Relaxed point defects in KScSe2 (P63/mmc)

Each is one defect in a periodic cell, named by the atoms that it adds and removes. Nearby atoms may have rearranged, and its site needn't be the most stable one. Unless it was free, the lattice is the bulk crystal's, which may come from another functional.

Se in place of one Sc atom (K32Sc31Se65, charge +1), relaxed in r2SCAN:
128
Lattice="0 0 15.1623 15.9602 0 0 7.9801 13.8219 0" pbc="T T T"
Sc 13.941 3.497 0
Sc 17.981 3.503 0
Sc 15.963 6.917 0
Sc 12.022 13.818 -0.001
Se 1.954 1.133 1.432
Se 14.007 1.132 1.434
Se 7.979 11.558 1.432
Se 5.983 1.151 1.485
Se 9.976 1.151 1.487
Se 3.989 4.601 1.488
Se 7.978 4.602 1.47
Se 11.973 4.6 1.487
Se 15.959 4.615 1.477
Se 5.987 8.063 1.486
Se 9.971 8.067 1.485
Se 13.961 8.059 1.465
Se 17.96 8.06 1.465
Se 11.97 11.513 1.471
Se 15.959 11.519 1.465
Se 19.955 11.519 1.469
K 3.989 2.3 3.813
K 7.978 2.306 3.804
K 11.97 2.299 3.815
K 15.961 2.318 3.81
K 5.99 5.757 3.806
K 9.972 5.755 3.806
K 13.969 5.767 3.802
K 17.954 5.767 3.801
K 7.98 9.214 3.816
K 11.981 9.211 3.799
K 15.961 9.212 3.79
K 19.941 9.211 3.799
K 9.987 12.662 3.805
K 13.971 12.661 3.797
K 17.949 12.661 3.798
K 21.935 12.661 3.807
Se 1.995 1.147 6.093
Se 13.965 1.147 6.093
Se 5.986 1.151 6.093
Se 9.972 1.151 6.094
Se 3.99 4.604 6.094
Se 7.978 4.601 6.095
Se 11.972 4.604 6.095
Se 15.961 4.608 6.098
Se 5.986 8.061 6.095
Se 9.976 8.062 6.095
Se 13.966 8.06 6.093
Se 17.953 8.06 6.094
Se 7.979 11.516 6.091
Se 11.971 11.515 6.096
Se 15.959 11.514 6.093
Se 19.95 11.516 6.094
Sc 1.997 3.455 7.578
Sc 5.985 3.453 7.58
Sc 9.975 3.455 7.579
Sc 13.965 3.454 7.578
Sc 3.99 6.909 7.578
Sc 7.982 6.903 7.576
Sc 11.972 6.908 7.578
Sc 15.96 6.911 7.58
Sc 5.983 10.362 7.577
Sc 9.977 10.363 7.577
Sc 13.967 10.362 7.578
Sc 17.955 10.364 7.577
Sc 7.98 13.819 7.578
Sc 11.976 13.82 7.578
Sc 15.96 13.818 7.579
Sc 19.945 13.82 7.576
Se 3.991 2.302 9.061
Se 7.981 2.303 9.061
Se 11.969 2.302 9.059
Se 15.961 2.301 9.063
Se 5.986 5.758 9.061
Se 9.977 5.758 9.063
Se 13.965 5.755 9.062
Se 17.956 5.757 9.061
Se 7.98 9.208 9.055
Se 11.97 9.213 9.06
Se 15.962 9.215 9.061
Se 19.95 9.213 9.061
Se 9.977 12.671 9.062
Se 13.966 12.666 9.062
Se 17.955 12.667 9.062
Se 21.944 12.67 9.061
K 2.005 1.156 11.346
K 13.954 1.156 11.347
K 15.962 4.604 11.339
K 7.979 11.498 11.342
K 11.969 11.519 11.339
K 19.95 11.52 11.34
K 5.991 1.157 11.355
K 9.969 1.158 11.356
K 4.001 4.606 11.355
K 7.98 4.606 11.363
K 11.961 4.605 11.355
K 5.988 8.052 11.353
K 9.972 8.051 11.352
K 13.968 8.061 11.35
K 17.952 8.062 11.351
K 15.961 11.512 11.351
Se 3.986 2.3 13.682
Se 7.98 2.3 13.688
Se 11.971 2.306 13.68
Se 15.962 2.256 13.725
Se 13.972 5.748 13.669
Se 5.982 5.76 13.688
Se 9.98 5.759 13.688
Se 17.951 5.753 13.666
Se 7.982 9.203 13.676
Se 11.966 9.222 13.666
Se 15.962 9.215 13.683
Se 19.955 9.222 13.666
Se 9.929 12.689 13.722
Se 13.959 12.668 13.666
Se 17.961 12.668 13.666
Se 21.989 12.689 13.724
Se 0.001 0 15.155
Sc 11.918 0.004 15.158
Sc 5.988 3.454 15.153
Sc 9.969 3.454 15.154
Sc 3.99 6.911 15.155
Sc 7.979 6.902 15.153
Sc 11.971 6.91 15.155
Sc 5.966 10.316 15.156
Sc 9.994 10.319 15.156
Sc 13.971 10.362 15.16
Sc 17.952 10.365 15.161
Sc 15.96 13.819 15.156

One K vacancy (K31Sc32Se64, charge -1), relaxed in r2SCAN:
127
Lattice="0 0 15.1623 15.9602 0 0 7.9801 13.8219 0" pbc="T T T"
Sc 3.969 0.011 0.001
Sc 7.979 0.006 0.017
Sc 11.99 0.01 0.001
Sc 5.976 3.455 0.001
Sc 9.98 3.453 0.001
Sc 7.98 6.91 0.002
Sc 11.974 6.903 0.001
Sc 15.959 6.887 0.001
Sc 19.945 6.906 0.001
Sc 5.988 10.373 0.001
Sc 9.973 10.371 0.001
Sc 13.959 10.362 0.017
Sc 17.96 10.363 0.016
Se 1.979 1.159 1.433
Se 13.979 1.159 1.433
Se 15.959 4.589 1.434
Se 5.97 1.161 1.492
Se 9.987 1.16 1.492
Se 3.987 4.607 1.474
Se 7.978 4.607 1.482
Se 11.97 4.604 1.473
Se 13.962 8.045 1.491
Se 17.956 8.046 1.492
Se 5.986 8.062 1.482
Se 9.973 8.06 1.482
Se 7.981 11.519 1.473
Se 11.954 11.523 1.491
Se 15.959 11.517 1.496
Se 19.965 11.524 1.491
K 3.846 2.312 3.79
K 7.979 2.307 3.791
K 12.111 2.309 3.791
K 14.028 5.631 3.791
K 17.889 5.634 3.791
K 5.965 5.749 3.791
K 9.992 5.746 3.791
K 7.982 9.235 3.791
K 11.967 9.212 3.791
K 15.959 9.19 3.791
K 19.954 9.212 3.791
K 13.944 12.683 3.791
K 17.976 12.68 3.791
K 9.899 12.789 3.79
K 22.024 12.788 3.791
Se 1.979 1.159 6.148
Se 5.971 1.161 6.09
Se 9.986 1.16 6.09
Se 13.98 1.159 6.148
Se 3.987 4.607 6.108
Se 7.978 4.607 6.1
Se 11.97 4.604 6.108
Se 15.96 4.589 6.149
Se 13.962 8.045 6.09
Se 17.956 8.046 6.09
Se 5.986 8.062 6.1
Se 9.974 8.06 6.1
Se 7.981 11.519 6.108
Se 11.954 11.523 6.09
Se 15.959 11.517 6.086
Se 19.965 11.524 6.09
Sc 3.97 0.012 7.581
Sc 7.978 0.005 7.565
Sc 11.99 0.011 7.581
Sc 15.961 0.015 7.591
Sc 13.978 3.446 7.591
Sc 17.941 3.447 7.591
Sc 5.975 3.455 7.58
Sc 9.981 3.453 7.581
Sc 7.979 6.91 7.58
Sc 11.974 6.902 7.581
Sc 15.959 6.888 7.581
Sc 19.946 6.906 7.581
Sc 5.988 10.373 7.581
Sc 9.973 10.371 7.581
Sc 13.959 10.362 7.565
Sc 17.96 10.363 7.565
Se 4.002 2.306 9.078
Se 7.978 2.302 9.058
Se 11.957 2.304 9.078
Se 15.96 2.304 9.097
Se 5.989 5.762 9.067
Se 9.97 5.76 9.067
Se 13.958 5.768 9.078
Se 17.963 5.769 9.077
Se 7.981 9.21 9.067
Se 11.973 9.214 9.059
Se 15.96 9.224 9.052
Se 19.949 9.217 9.059
Se 9.981 12.658 9.077
Se 13.972 12.665 9.052
Se 17.947 12.666 9.052
Se 21.941 12.659 9.077
K 2.008 1.143 11.372
K 5.99 1.138 11.372
K 9.966 1.14 11.372
K 13.951 1.144 11.372
K 3.99 4.609 11.372
K 7.977 4.598 11.372
K 11.967 4.607 11.372
K 15.96 4.623 11.372
K 5.977 8.067 11.372
K 9.983 8.065 11.372
K 13.974 8.072 11.372
K 17.948 8.075 11.372
K 7.98 11.515 11.372
K 11.984 11.516 11.372
K 15.959 11.518 11.372
K 19.936 11.52 11.372
Se 15.96 2.304 13.646
Se 4.001 2.306 13.666
Se 7.978 2.302 13.685
Se 11.957 2.305 13.667
Se 5.988 5.762 13.677
Se 9.971 5.76 13.677
Se 13.957 5.768 13.667
Se 17.962 5.769 13.667
Se 7.981 9.209 13.677
Se 11.973 9.214 13.685
Se 15.96 9.224 13.692
Se 19.949 9.217 13.685
Se 9.981 12.658 13.667
Se 13.972 12.665 13.692
Se 17.947 12.666 13.692
Se 21.941 12.659 13.666
Sc 15.96 0.015 15.152
Sc 13.978 3.446 15.153
Sc 17.94 3.448 15.153
